Relaxed point defects in ScInS2 (P63/mmc)

Each is one defect in a periodic cell, named by the atoms that it adds and removes. Nearby atoms may have rearranged, and its site needn't be the most stable one. Unless it was free, the lattice is the bulk crystal's, which may come from another functional.

One S vacancy (In14S27Sc14, charge +2), loosely relaxed in r2SCAN:
55
Lattice="7.4757 6.4742 0 -1.8689 9.7112 0 0 0 14.8899" pbc="T T T"
Sc 0.034 6.42 0
Sc 3.77 6.537 0.002
Sc 1.802 9.717 0.012
S 1.909 5.39 1.421
S 5.652 5.399 1.403
S -0.039 8.607 1.423
S 3.732 8.688 1.415
S 5.576 11.839 1.4
S 1.856 11.929 1.408
In 3.731 4.302 3.521
In 5.583 14.045 3.514
In 1.862 7.552 3.619
In 3.759 10.811 3.557
In -0.01 4.294 4.109
In 5.62 7.553 4.11
In -0.045 10.821 4.113
S 1.844 5.381 6.001
S 5.612 5.427 6.018
S 3.764 8.628 6.005
S -0.007 8.665 6.005
S 5.625 11.847 6.011
S 1.835 11.862 6.006
S -0.013 2.161 6.085
Sc 0.01 6.464 7.449
Sc 3.738 6.49 7.449
Sc 1.861 9.706 7.449
Sc 3.742 12.943 7.415
Sc 1.89 3.251 7.496
Sc 5.577 9.731 7.509
Sc 5.604 16.156 7.506
S 0.009 4.323 8.895
S 3.768 4.319 8.903
S 5.599 7.548 8.9
S 1.867 7.551 8.899
S 0.011 10.781 8.889
S 3.718 10.815 8.921
S 5.602 13.995 8.914
In 5.642 5.439 10.99
In 5.641 11.801 10.998
In 1.792 11.873 10.991
In 1.827 5.403 11.107
In 0.045 8.658 11.145
In 3.744 8.585 11.164
In 0.009 2.158 11.364
S 3.809 4.389 13.378
S 3.645 10.809 13.375
S 5.646 13.938 13.368
S 1.871 7.559 13.462
S 0.012 4.22 13.573
S 5.69 7.608 13.565
S -0.08 10.836 13.577
Sc 2.086 3.374 14.763
Sc 5.396 9.837 14.761
Sc 5.614 15.936 14.759
Sc 3.742 12.955 14.854

One S vacancy (In14S27Sc14, charge +1, atomic moments summing to 0.4 μB), relaxed in r2SCAN:
55
Lattice="7.4757 6.4742 0 -1.8689 9.7112 0 0 0 14.8899" pbc="T T T"
Sc 3.75 6.529 0.01
Sc 1.813 9.706 0.007
S 1.891 5.382 1.425
S 5.643 5.387 1.416
S -0.038 8.596 1.404
S 3.751 8.686 1.408
S 5.584 11.839 1.395
S 1.845 11.904 1.414
In 3.732 4.477 3.618
In 5.697 13.956 3.579
In 3.611 10.829 3.665
In 2.092 7.688 3.771
In 0.03 10.662 3.821
In 5.752 7.494 3.883
In -0.028 4.197 4.033
S 1.828 5.39 6.005
S 5.61 5.428 6.018
S -0.031 8.653 6.049
S 3.747 8.655 6.05
S 1.836 11.876 6.032
S 5.605 11.853 6.041
S -0.028 2.167 6.094
Sc 3.73 6.496 7.437
Sc 3.723 12.953 7.415
Sc 1.863 3.242 7.469
Sc -0.007 6.478 7.451
Sc 7.461 6.472 7.491
Sc 1.841 9.72 7.454
Sc 5.587 9.724 7.508
S 0.005 4.334 8.903
S 3.743 4.33 8.9
S 5.579 7.546 8.91
S 1.863 7.551 8.917
S -0.004 10.792 8.906
S 3.711 10.82 8.937
S 5.588 14.014 8.927
In 5.62 5.442 10.981
In 5.633 11.818 10.967
In 1.787 11.88 10.974
In 1.83 5.394 11.064
In 3.743 8.588 11.143
In 0.029 8.656 11.138
In 0.002 2.162 11.42
S 3.804 4.379 13.396
S 1.871 7.552 13.447
S 3.647 10.81 13.377
S 5.629 13.95 13.383
S 0.014 4.214 13.566
S 5.683 7.597 13.563
S -0.076 10.827 13.564
Sc 2.076 3.363 14.786
Sc 5.402 9.832 14.763
Sc 5.614 15.953 14.785
Sc 0.033 6.423 14.885
Sc 3.732 12.944 14.868

One Sc vacancy (In14S28Sc13, charge -3), relaxed in r2SCAN:
55
Lattice="7.4757 6.4742 0 -1.8689 9.7112 0 0 0 14.8899" pbc="T T T"
Sc 1.815 9.689 0.013
Sc 5.644 9.667 0.041
Sc 3.766 13.003 0.017
S 1.864 5.4 1.348
S 3.76 8.621 1.436
S 1.834 11.852 1.421
S 5.615 11.915 1.421
S 0.026 2.296 1.55
S 5.483 5.343 1.534
S 0.095 8.547 1.511
In 3.675 4.319 3.446
In 0.025 4.385 3.486
In 1.891 7.501 3.481
In -0.019 10.771 3.475
In 5.621 14.044 3.513
In 5.62 7.53 3.552
In 3.728 10.798 4.144
S -0.008 2.165 5.994
S 1.864 5.4 6.04
S 5.608 5.385 6
S 0.007 8.631 6.008
S 3.742 8.654 6.016
S 1.886 11.855 6.017
S 5.579 11.868 6.021
Sc 1.855 3.229 7.41
Sc 0.004 6.488 7.42
Sc 3.755 6.453 7.416
Sc -1.866 9.711 7.44
Sc 1.855 9.729 7.468
Sc 5.609 9.694 7.468
Sc 3.753 12.95 7.475
S 3.746 10.78 8.846
S 0.034 4.314 8.865
S 3.725 4.328 8.87
S 1.87 7.529 8.872
S 5.603 7.547 8.877
S 0.004 10.795 8.887
S 5.618 14.02 8.892
In 1.879 5.383 10.75
In -0.004 8.655 11.305
In -0.01 2.136 11.384
In 5.63 5.41 11.382
In 3.721 8.683 11.401
In 5.588 11.798 11.399
In 1.937 11.864 11.439
S 0.128 10.842 13.35
S 5.585 13.887 13.331
S 1.854 7.561 13.445
S 5.515 7.637 13.372
S -0.002 4.268 13.46
S 3.776 4.329 13.46
S 3.747 10.784 13.535
Sc -0.033 6.518 14.838
Sc 1.849 3.182 14.864
Sc 3.795 6.492 14.867

One In vacancy (In13S28Sc14, charge -1), relaxed in r2SCAN:
55
Lattice="7.4757 6.4742 0 -1.8689 9.7112 0 0 0 14.8899" pbc="T T T"
S -0.005 2.157 1.421
S 1.868 5.385 1.449
S 5.616 5.39 1.439
S -0.009 8.636 1.448
S 1.864 11.875 1.438
S 5.599 11.861 1.439
S 3.745 8.639 1.451
In -0.017 4.312 3.739
In 3.734 4.317 3.721
In 1.856 7.56 3.724
In 5.606 7.561 3.718
In -0.021 10.808 3.727
In 3.727 10.809 3.716
In 5.592 14.029 3.719
S -0.003 2.162 6.016
S 1.862 5.386 5.982
S 5.612 5.391 5.997
S -0.011 8.637 5.987
S 3.74 8.635 5.985
S 1.862 11.875 5.993
S 5.598 11.865 6.002
Sc 0.004 6.457 7.446
Sc 3.751 6.478 7.438
Sc 1.854 9.719 7.439
Sc 3.734 12.943 7.446
Sc 0 0.004 7.469
Sc 1.865 3.234 7.465
Sc 5.608 9.704 7.472
S 0.009 4.315 8.884
S 3.739 4.313 8.876
S 5.599 7.542 8.886
S 1.876 7.55 8.85
S 0.01 10.781 8.883
S 3.736 10.784 8.876
S 5.609 14.024 8.874
In 1.811 5.363 11.142
In 5.611 5.441 11.171
In 3.811 8.597 11.167
In 0.015 8.69 11.163
In 1.808 11.843 11.157
In 5.66 11.819 11.212
S 0.01 4.316 13.436
S 5.608 7.54 13.438
S 0.009 10.776 13.438
S 3.742 10.78 13.447
S 5.614 14.021 13.446
S 3.743 4.307 13.455
S 1.874 7.545 13.474
Sc 0.004 0.006 14.859
Sc 1.863 3.23 14.86
Sc 0.005 6.452 14.885
Sc 3.754 6.48 14.885
Sc 1.854 9.713 14.885
Sc 5.614 9.704 14.857
Sc 3.742 12.941 14.883

One interstitial S atom (In14S29Sc14, charge -2), relaxed in r2SCAN:
57
Lattice="7.4757 6.4742 0 -1.8689 9.7112 0 0 0 14.8899" pbc="T T T"
S 1.95 11.761 1.171
S 5.631 11.857 1.233
S 0.036 2.126 1.33
S 5.632 5.3 1.331
S 1.865 5.399 1.264
S 0.052 8.572 1.257
S 3.781 8.594 1.3
In -0.443 10.372 3.631
In -0.23 3.964 3.675
In 3.042 5.67 3.677
In 2.949 11.658 3.709
In 5.571 13.465 3.741
In 5.775 7.006 3.799
In 2.233 8.57 3.799
S 2.416 3.241 3.928
S -0.029 2.096 6.085
S 5.653 5.293 6.113
S 3.808 8.579 6.148
S 1.887 5.525 6.181
S 0.093 8.586 6.186
S 5.672 11.859 6.218
S 2.105 11.674 6.302
Sc 1.973 3.196 7.229
Sc 3.809 6.431 7.547
Sc -1.807 9.659 7.5
Sc 5.676 9.679 7.536
Sc 0.043 6.455 7.593
Sc 1.958 9.609 7.645
Sc 3.832 12.885 7.624
S 0.13 4.221 8.884
S 3.766 4.255 8.92
S 0.04 10.802 8.901
S 5.699 7.503 8.955
S 5.673 14.03 9.039
S 1.953 7.471 9.085
S 3.86 10.719 9.096
In 0.083 2.138 11.042
In 1.915 5.28 11.112
In 1.863 11.855 11.107
In 5.612 5.4 11.172
In 3.863 8.551 11.203
In 0.046 8.661 11.186
In 5.771 11.779 11.188
S 1.923 7.478 13.286
S 3.82 10.724 13.27
S 5.644 14.008 13.299
S 0.061 4.243 13.384
S 3.775 4.276 13.358
S 5.666 7.498 13.392
S 0.019 10.752 13.368
Sc 1.928 9.631 14.728
Sc 3.781 12.889 14.734
Sc 1.916 3.189 14.828
Sc 0.021 6.436 14.751
Sc 3.787 6.432 14.804
Sc -1.831 9.655 14.822
Sc 5.645 9.672 14.807

One interstitial S atom (In14S29Sc14, charge -3, atomic moments summing to 0.5 μB), loosely relaxed in r2SCAN:
57
Lattice="7.4757 6.4742 0 -1.8689 9.7112 0 0 0 14.8899" pbc="T T T"
S 0.071 8.585 1.244
S 1.95 11.8 1.177
S 5.644 11.857 1.196
S 0.048 2.136 1.29
S 5.674 5.323 1.27
S 1.901 5.385 1.267
S 3.794 8.601 1.273
In -0.408 3.785 3.681
In 3.019 5.706 3.706
In 5.736 6.902 3.743
In 2.198 8.613 3.738
In -0.523 10.303 3.732
In 2.858 11.604 3.719
In 5.452 13.238 3.727
S 2.291 3.211 4.059
S -0.083 2.074 6.127
S 5.679 5.308 6.179
S 1.914 5.593 6.188
S 0.09 8.608 6.213
S 3.817 8.591 6.186
S 2.164 11.676 6.318
S 5.683 11.862 6.252
Sc 1.988 3.213 7.058
Sc -1.793 9.665 7.544
Sc 3.834 6.446 7.571
Sc 0.052 6.461 7.601
Sc 1.964 9.612 7.648
Sc 5.671 9.694 7.573
Sc 3.849 12.912 7.647
S 0.163 4.233 8.866
S 3.76 4.254 8.911
S 0.058 10.841 8.883
S 5.712 7.521 9.014
S 1.956 7.481 9.107
S 3.852 10.735 9.128
S 5.698 14.035 9.082
In 0.13 2.166 11.022
In 1.92 5.273 11.067
In 1.855 11.866 11.072
In 5.601 5.384 11.17
In 3.858 8.569 11.219
In 0.076 8.695 11.185
In 5.795 11.777 11.173
S 3.783 4.284 13.337
S 1.94 7.493 13.285
S 3.821 10.737 13.268
S 5.673 14.008 13.276
S 0.081 4.263 13.374
S 5.683 7.506 13.352
S 0.042 10.769 13.356
Sc 1.928 9.651 14.736
Sc 3.789 12.91 14.724
Sc 1.93 3.201 14.818
Sc 0.054 6.445 14.758
Sc 3.806 6.432 14.788
Sc -1.8 9.663 14.796
Sc 5.666 9.674 14.779

One interstitial Sc atom (In14S28Sc15, charge +3), relaxed in r2SCAN:
57
Lattice="7.4757 6.4742 0 -1.8689 9.7112 0 0 0 14.8899" pbc="T T T"
S 0.001 2.096 1.255
S 5.658 5.442 1.257
S -0.075 8.681 1.263
S 1.867 5.407 1.427
S 3.704 8.642 1.391
S 5.615 11.842 1.398
S 1.885 11.9 1.396
Sc 7.453 6.49 2.546
In 3.725 10.798 3.255
In 0 4.264 3.504
In 3.779 4.356 3.514
In 1.81 7.597 3.454
In 5.46 7.661 4.441
In 0.15 10.837 4.447
In 5.592 13.872 4.448
S 1.87 5.398 6.01
S 3.748 8.624 6.049
S 1.853 11.863 6.04
S 5.612 11.883 6.039
S -0.013 2.128 6.106
S 5.631 5.409 6.108
S -0.017 8.653 6.121
Sc 1.876 3.299 7.496
Sc 0.055 6.436 7.502
Sc 3.682 6.446 7.505
Sc 1.87 9.717 7.548
Sc 5.606 9.702 7.545
Sc 3.753 12.948 7.54
Sc -1.868 9.71 7.637
S 0.001 4.318 8.909
S 3.743 4.3 8.909
S 1.882 7.549 8.915
S 3.747 10.792 8.898
S 5.574 7.565 8.956
S 0.035 10.814 8.95
S 5.618 13.983 8.952
In -0.005 2.224 11.065
In 5.558 5.348 11.066
In 0.069 8.596 11.059
In 3.688 8.649 11.174
In 5.628 11.812 11.18
In 1.905 11.888 11.172
In 1.878 5.383 11.284
S 5.521 7.594 13.303
S 0.084 10.847 13.314
S 5.616 13.931 13.311
S 0.015 4.298 13.434
S 3.759 4.339 13.424
S 1.842 7.555 13.425
S 3.74 10.796 13.394
Sc -0.001 0.004 14.382
Sc 1.926 3.26 14.811
Sc -0.013 6.433 14.814
Sc 3.697 6.519 14.806
Sc 1.89 9.742 14.807
Sc 5.568 9.719 14.805
Sc 3.752 12.919 14.811

One interstitial Sc atom (In14S28Sc15, charge +2, atomic moments summing to 0.7 μB), loosely relaxed in r2SCAN:
57
Lattice="7.4757 6.4742 0 -1.8689 9.7112 0 0 0 14.8899" pbc="T T T"
S 0.009 2.169 1.28
S 5.589 5.407 1.286
S 0.001 8.634 1.28
S 1.864 5.402 1.402
S 3.711 8.649 1.367
S 5.6 11.844 1.377
S 1.89 11.888 1.375
Sc 7.459 6.478 2.513
In 3.725 10.79 3.285
In -0.015 4.272 3.412
In 3.776 4.342 3.448
In 1.812 7.599 3.393
In 0.146 10.837 4.442
In 5.627 13.88 4.438
In 5.464 7.657 4.461
S 1.863 5.4 6.046
S -0.012 2.132 6.116
S 5.633 5.406 6.112
S 3.749 8.629 6.071
S -0.019 8.652 6.132
S 1.85 11.858 6.063
S 5.602 11.892 6.063
Sc 1.881 3.292 7.501
Sc 0.044 6.432 7.516
Sc 3.686 6.456 7.505
Sc 5.601 9.708 7.544
Sc 3.743 12.944 7.541
Sc 7.472 6.478 7.633
Sc 1.88 9.717 7.551
S 0.006 4.313 8.924
S 3.738 4.311 8.921
S 1.877 7.546 8.929
S 3.749 10.795 8.916
S 5.578 7.569 8.963
S 0.035 10.806 8.956
S 5.608 13.991 8.955
In -0.007 2.2 11.109
In 5.576 5.366 11.107
In 0.038 8.618 11.091
In 1.872 5.389 11.234
In 3.692 8.648 11.174
In 5.624 11.828 11.175
In 1.903 11.894 11.167
S 5.539 7.582 13.306
S 0.071 10.84 13.309
S 5.618 13.943 13.319
S 0.025 4.3 13.406
S 3.749 4.338 13.4
S 1.847 7.544 13.401
S 3.743 10.795 13.381
Sc -1.861 9.711 14.517
Sc 1.919 3.241 14.794
Sc -0.019 6.443 14.796
Sc 3.714 6.513 14.789
Sc 1.881 9.734 14.788
Sc 5.586 9.719 14.791
Sc 3.746 12.931 14.8

One interstitial In atom (In15S28Sc14, charge +3), relaxed in r2SCAN:
57
Lattice="7.4757 6.4742 0 -1.8689 9.7112 0 0 0 14.8899" pbc="T T T"
S -0.101 2.213 1.252
S 3.713 8.695 1.254
S 5.547 11.871 1.254
S 5.562 5.409 1.398
S 1.828 5.471 1.411
S -0.063 8.678 1.429
S 1.788 11.91 1.418
In 5.55 9.749 2.752
In 3.674 4.365 3.301
In 5.538 13.957 3.336
In 1.895 7.667 3.36
In -0.178 10.889 3.404
In 0.035 4.436 4.526
In 5.508 7.438 4.51
In 3.552 10.907 4.503
S -0.107 2.223 6.115
S 1.776 5.424 6.064
S 5.524 5.456 6.081
S -0.077 8.674 6.059
S 3.704 8.689 6.131
S 1.819 11.891 6.064
S 5.516 11.866 6.13
Sc 7.457 6.468 7.524
Sc -0.063 6.582 7.521
Sc 1.728 9.719 7.524
Sc 1.787 3.286 7.562
Sc 3.69 6.515 7.578
Sc 3.659 12.968 7.573
Sc 5.538 9.748 7.674
S 3.664 4.348 8.91
S 1.799 7.578 8.934
S -0.065 10.833 8.928
S 5.532 14.066 8.929
S -0.032 4.375 8.971
S 5.545 7.549 8.984
S 3.634 10.841 8.98
In -0.007 2.178 11.115
In 3.634 8.632 11.122
In 5.536 11.957 11.126
In 5.552 5.378 11.184
In 1.829 5.451 11.189
In 1.753 11.921 11.197
In -0.068 8.676 11.251
S 0.012 4.39 13.328
S 5.56 7.515 13.314
S 3.619 10.855 13.311
S 3.677 4.35 13.392
S 1.829 7.611 13.421
S -0.074 10.834 13.434
S 5.567 14.037 13.421
Sc 5.551 9.746 14.499
Sc 1.834 3.306 14.823
Sc -0.009 6.513 14.803
Sc 3.697 6.482 14.803
Sc 7.396 6.473 14.797
Sc 1.796 9.793 14.804
Sc 3.646 12.991 14.802

One interstitial In atom (In15S28Sc14, charge +1), loosely relaxed in r2SCAN:
57
Lattice="7.4757 6.4742 0 -1.8689 9.7112 0 0 0 14.8899" pbc="T T T"
S -0.004 8.635 1.249
S -0.019 2.189 1.268
S 5.604 5.407 1.331
S 1.877 5.45 1.343
S 3.697 8.684 1.291
S 1.867 11.892 1.339
S 5.588 11.878 1.324
In 1.8 7.517 3.135
In 3.696 4.233 3.231
In 3.944 10.724 3.231
In -0.119 0.765 3.414
In 4.562 7.124 4.143
In 0.868 10.274 4.116
In 5.855 13.929 4.129
In 0.064 4.322 4.196
S -0.006 2.199 6.104
S 1.856 5.415 6.085
S 5.624 5.398 6.064
S 3.737 8.645 6.145
S 1.836 11.838 6.071
S 5.646 11.888 6.076
S -0.011 8.641 6.178
Sc 1.881 3.261 7.499
Sc 3.722 6.467 7.544
Sc 7.46 6.488 7.548
Sc 5.604 9.716 7.536
Sc 3.728 12.942 7.469
Sc 0.026 6.46 7.563
Sc 1.883 9.727 7.585
S 3.768 4.3 8.913
S 3.755 10.824 8.939
S 5.579 14.022 8.932
S 0.012 4.309 8.951
S 1.888 7.544 8.989
S 5.603 7.557 8.958
S -0.002 10.807 8.96
In -0.003 2.185 11.143
In 5.599 5.379 11.118
In -0.014 8.638 11.136
In 1.875 11.904 11.14
In 5.601 11.878 11.133
In 1.888 5.374 11.164
In 3.751 8.654 11.177
S 1.867 7.55 13.337
S 5.603 7.567 13.335
S -0.008 10.824 13.335
S 3.728 10.815 13.344
S 5.6 14.025 13.334
S 0.012 4.324 13.366
S 3.731 4.325 13.382
Sc 7.456 6.474 14.737
Sc 1.844 9.726 14.731
Sc 1.862 3.242 14.78
Sc -0.034 6.493 14.761
Sc 3.763 6.484 14.764
Sc 5.593 9.755 14.756
Sc 3.749 12.969 14.79

One interstitial In atom (In15S28Sc14, charge +2, atomic moments summing to 0.6 μB), relaxed in r2SCAN:
57
Lattice="7.4757 6.4742 0 -1.8689 9.7112 0 0 0 14.8899" pbc="T T T"
S -0.101 2.222 1.27
S 3.687 8.691 1.277
S 1.765 11.929 1.348
S 5.531 11.898 1.268
S 5.526 5.4 1.385
S 1.82 5.463 1.369
S -0.07 8.685 1.424
In 5.523 9.786 2.821
In 3.622 4.297 3.279
In 1.881 7.649 3.405
In 5.497 13.999 3.402
In -0.055 10.858 3.452
In 0.27 4.342 4.397
In 5.631 7.36 4.441
In 3.424 10.962 4.426
S -0.07 2.214 6.128
S 5.527 5.42 6.133
S -0.069 8.683 6.06
S 3.702 8.679 6.089
S 5.523 11.873 6.079
S 1.806 5.437 6.154
S 1.782 11.923 6.174
Sc 7.458 6.47 7.532
Sc -0.075 6.569 7.503
Sc 1.748 9.717 7.529
Sc 1.796 3.297 7.622
Sc 3.691 6.522 7.575
Sc 5.536 9.758 7.593
Sc 3.678 12.963 7.582
S 1.797 7.584 8.943
S 5.549 14.066 8.948
S -0.068 4.381 8.979
S 3.69 4.365 8.973
S 5.559 7.578 8.969
S -0.063 10.814 8.968
S 3.657 10.817 8.977
In -0.039 2.179 11.106
In 3.648 8.642 11.103
In 5.531 11.949 11.118
In 5.566 5.405 11.174
In 1.809 5.469 11.172
In -0.072 8.665 11.231
In 1.771 11.908 11.186
S -0.027 4.396 13.328
S 5.55 7.533 13.335
S 3.623 10.843 13.322
S 3.667 4.361 13.359
S 1.814 7.612 13.413
S -0.094 10.824 13.412
S 5.557 14.054 13.423
Sc 5.541 9.746 14.55
Sc 1.806 3.303 14.785
Sc -0.032 6.521 14.804
Sc 3.68 6.49 14.794
Sc 7.384 6.49 14.817
Sc 1.782 9.783 14.794
Sc 3.637 12.998 14.78

S in place of one Sc atom (In14S29Sc13, charge +1), loosely relaxed in r2SCAN:
56
Lattice="7.4757 6.4742 0 -1.8689 9.7112 0 0 0 14.8899" pbc="T T T"
Sc 0.01 6.483 0.076
Sc 5.634 9.749 0.071
Sc 3.643 12.824 0.053
S 5.677 5.464 1.331
S 3.736 8.593 1.4
S 1.801 11.821 1.444
S -0.04 2.258 1.538
S 1.862 5.371 1.453
S 0.059 8.582 1.494
S 5.567 11.896 1.452
In 1.863 7.578 3.396
In -0.073 10.764 3.382
In -0.036 4.346 3.514
In 5.593 7.629 3.751
In 3.684 10.797 3.888
In 5.686 14.054 3.934
In 3.779 4.398 4.117
S 0.009 2.186 5.99
S 1.898 5.384 6.005
S 5.626 5.406 6.021
S 0.021 8.634 6.016
S 3.749 8.673 6.013
S 1.886 11.915 6.003
S 5.608 11.909 6.011
Sc 0.023 6.492 7.422
Sc 3.733 6.49 7.419
Sc 1.873 9.723 7.434
Sc 5.641 9.726 7.389
Sc -1.806 9.763 7.402
Sc 1.864 3.244 7.457
Sc 3.741 12.962 7.454
S 3.757 4.343 8.854
S -0.012 4.351 8.896
S 1.902 7.589 8.895
S 5.633 7.554 8.851
S 0.009 10.801 8.889
S 3.795 10.77 8.901
S 5.62 14.054 8.859
In 5.518 5.307 10.799
In 3.81 8.583 10.771
In 5.597 11.956 10.823
In 0.064 2.18 11.039
In 0.018 8.698 11.206
In 1.88 5.369 11.43
In 1.961 11.836 11.608
S 1.823 7.517 13.426
S 0.064 10.813 13.361
S -0.033 4.339 13.481
S 3.709 4.284 13.504
S 5.705 7.38 13.54
S 3.76 10.765 13.49
S 5.489 14.186 13.556
S 7.005 6.209 14.72
Sc 1.798 3.177 14.888
Sc 3.606 6.473 14.881
Sc 1.817 9.68 14.873

S in place of one Sc atom (In14S29Sc13, charge -1), relaxed in r2SCAN:
56
Lattice="7.4757 6.4742 0 -1.8689 9.7112 0 0 0 14.8899" pbc="T T T"
Sc 5.667 9.775 0.097
Sc 3.751 6.441 0.176
Sc 3.691 12.977 0.205
S 1.765 5.412 1.403
S 0.081 8.621 1.374
S 1.776 11.779 1.409
S 0.015 2.257 1.476
S 3.758 8.651 1.457
S 5.632 11.955 1.48
S 5.166 5.153 1.994
In 1.748 7.592 3.416
In -0.093 10.738 3.408
In 3.27 4.061 3.565
In 5.601 7.538 3.601
In 5.626 14.062 3.643
In -0.002 4.257 3.668
In 3.699 10.756 4.044
S 5.625 5.391 5.946
S 0.038 2.186 6.022
S 3.737 8.678 6.011
S 5.616 11.888 6.024
S 1.827 5.402 6.062
S 0.035 8.628 6.076
S 1.872 11.842 6.058
Sc 3.741 6.46 7.343
Sc -1.823 9.733 7.395
Sc 5.638 9.712 7.403
Sc 3.729 12.97 7.396
Sc 1.872 3.238 7.476
Sc 0.026 6.49 7.463
Sc 1.857 9.719 7.488
S 3.77 4.358 8.817
S 5.61 7.535 8.825
S -0.004 4.326 8.932
S 1.934 7.553 8.93
S 0.001 10.793 8.94
S 3.804 10.771 8.892
S 5.573 14.043 8.878
In 5.512 5.318 10.826
In 3.849 8.616 10.784
In 5.591 11.919 10.887
In 0.037 2.158 11.168
In 1.976 5.428 11.291
In 0.032 8.694 11.3
In 2.231 12.049 11.632
S 0.309 10.945 13.141
S -0.004 4.335 13.433
S 1.928 7.515 13.441
S 5.623 7.454 13.517
S 5.461 14.185 13.483
S 3.784 4.368 13.601
S 3.842 10.853 13.562
S 7.074 6.307 14.512
Sc 1.829 3.191 14.828
Sc 1.89 9.705 14.803
Sc 0.008 6.548 14.867

S in place of one Sc atom (In14S29Sc13, charge -3), relaxed in r2SCAN:
56
Lattice="7.4757 6.4742 0 -1.8689 9.7112 0 0 0 14.8899" pbc="T T T"
Sc 5.715 9.512 0.025
Sc 1.904 3.197 0.082
Sc 1.861 9.643 0.06
Sc 3.799 12.965 0.128
S 1.959 5.44 1.335
S 3.787 8.577 1.432
S 0.087 8.511 1.505
S 1.868 11.801 1.517
S 5.651 11.839 1.465
S 0.129 2.442 1.792
S 5.417 5.191 1.785
In 1.874 7.46 3.433
In 5.679 13.966 3.432
In 3.543 4.245 3.509
In -0.013 10.72 3.488
In 0.154 4.526 3.557
In 5.615 7.506 3.661
In 3.784 10.76 4.032
S 0.016 2.184 5.977
S 5.598 5.41 5.986
S 0.019 8.604 6.023
S 3.762 8.643 6.016
S 1.905 11.866 5.991
S 5.62 11.87 6.04
S 1.873 5.429 6.122
Sc 1.879 3.232 7.416
Sc 3.752 6.463 7.426
Sc -1.826 9.703 7.395
Sc 1.857 9.725 7.4
Sc 5.636 9.715 7.419
Sc 3.759 12.98 7.424
Sc 0.007 6.492 7.466
S 0.017 10.799 8.823
S 3.751 10.788 8.778
S 0.044 4.288 8.89
S 3.769 4.339 8.884
S 1.906 7.561 8.906
S 5.621 7.577 8.919
S 5.602 14.037 8.86
In 3.418 8.984 10.771
In 0.073 2.101 10.92
In 5.708 5.274 10.917
In 1.88 5.39 11
In -0.125 8.73 11.724
In 5.586 11.634 11.672
In 1.967 11.85 11.704
S 5.142 7.862 12.86
S 1.81 7.533 13.449
S 5.625 13.772 13.381
S 0.062 4.194 13.491
S 3.82 4.286 13.516
S 0.199 10.843 13.47
S 3.769 10.816 13.648
S 6.352 7.112 14.373
Sc 3.932 6.498 14.817
Sc 0.007 6.441 14.874

S in place of one In atom (In13S29Sc14, charge +3), relaxed in r2SCAN:
56
Lattice="7.4757 6.4742 0 -1.8689 9.7112 0 0 0 14.8899" pbc="T T T"
Sc 5.611 9.933 0.083
S 0.042 2.242 1.295
S 1.824 5.418 1.261
S 5.665 5.496 1.276
S 0.081 8.74 1.321
S 1.927 11.984 1.256
S 5.634 12.097 1.309
S 3.77 8.725 1.394
In 3.723 4.359 3.233
In 5.683 7.658 3.316
In 0.114 10.837 3.778
In 5.613 14.07 3.792
In 1.933 7.516 3.99
In 3.781 10.879 4.024
In 0.087 4.351 4.095
S 3.796 8.649 6.032
S 0.144 2.157 6.054
S 5.751 5.269 6.067
S 0.13 8.575 6.099
S 5.715 11.84 6.147
S 1.882 5.336 6.168
S 1.998 11.806 6.172
Sc 3.893 6.407 7.393
Sc 5.71 9.606 7.465
Sc -1.786 9.669 7.46
Sc 1.937 9.656 7.516
Sc 1.963 3.148 7.55
Sc 0.086 6.456 7.625
Sc 3.847 12.925 7.575
S 5.691 7.47 8.773
S 3.82 4.232 8.95
S 2.092 7.492 8.954
S 0.081 10.728 9.002
S 0.022 4.266 9.125
S 5.764 14.049 9.066
S 3.985 10.724 9.181
In 5.577 5.244 10.945
In 2.693 8.881 11.115
In 1.686 11.855 11.148
In 1.938 5.346 11.193
In -0.292 8.873 11.196
In 5.86 10.562 11.155
S 5.24 8.09 11.484
S -0.061 4.429 13.205
S 3.88 10.886 13.234
S 5.714 14.198 13.226
S 3.759 4.376 13.318
S 0.046 10.848 13.273
S 1.993 7.633 13.358
S 5.544 7.782 13.513
Sc 1.913 3.28 14.731
Sc 3.787 13.043 14.69
Sc 0.001 6.62 14.757
Sc -1.721 9.783 14.803
Sc 1.931 9.8 14.823
Sc 3.693 6.506 14.875

S in place of one In atom (In13S29Sc14, charge +1), relaxed in r2SCAN:
56
Lattice="7.4757 6.4742 0 -1.8689 9.7112 0 0 0 14.8899" pbc="T T T"
Sc -0.04 6.478 0.018
Sc 3.813 6.499 0.005
Sc 1.821 3.37 0.056
Sc 7.422 6.575 0.076
Sc 1.871 9.772 0.139
Sc 3.631 12.937 0.065
S 1.852 5.512 1.432
S 5.568 11.943 1.423
S -0.029 2.231 1.488
S 5.595 5.42 1.452
S -0.048 8.649 1.47
S 3.725 8.638 1.466
S 1.83 11.932 1.522
In 1.81 7.577 3.604
In 5.595 7.551 3.635
In 3.705 10.833 3.748
In 5.603 14.037 3.705
In 3.658 4.342 3.797
In -0.073 4.363 3.776
In -0.071 10.78 3.812
S 3.735 8.583 5.931
S -0.037 2.132 5.97
S 5.494 5.329 5.957
S 1.784 5.423 5.976
S -0.068 8.616 5.996
S 1.793 11.837 5.979
S 5.565 11.872 6.008
Sc 1.922 9.609 7.332
Sc 1.797 3.316 7.366
Sc 7.311 6.368 7.355
Sc 3.67 6.456 7.429
Sc 5.589 9.684 7.395
Sc 3.68 12.909 7.435
Sc -0.072 6.486 7.481
S -0.071 10.685 8.651
S 3.654 4.286 8.83
S 5.567 7.522 8.829
S 3.694 10.725 8.803
S -0.039 4.291 8.865
S 1.835 7.566 8.908
S 5.525 14.01 8.919
S -0.26 10.802 10.679
In 3.83 8.628 10.891
In 1.814 5.252 10.981
In 5.633 11.727 11.02
In 5.532 5.567 11.059
In 2.332 12.122 11.322
In 0.01 8.807 12.112
S 5.633 14.125 13.332
S 1.809 7.654 13.375
S -0.003 4.366 13.482
S 3.714 4.356 13.514
S 5.609 7.578 13.477
S 3.693 10.819 13.553
S 0.01 10.865 13.629
Sc 5.61 9.747 14.864
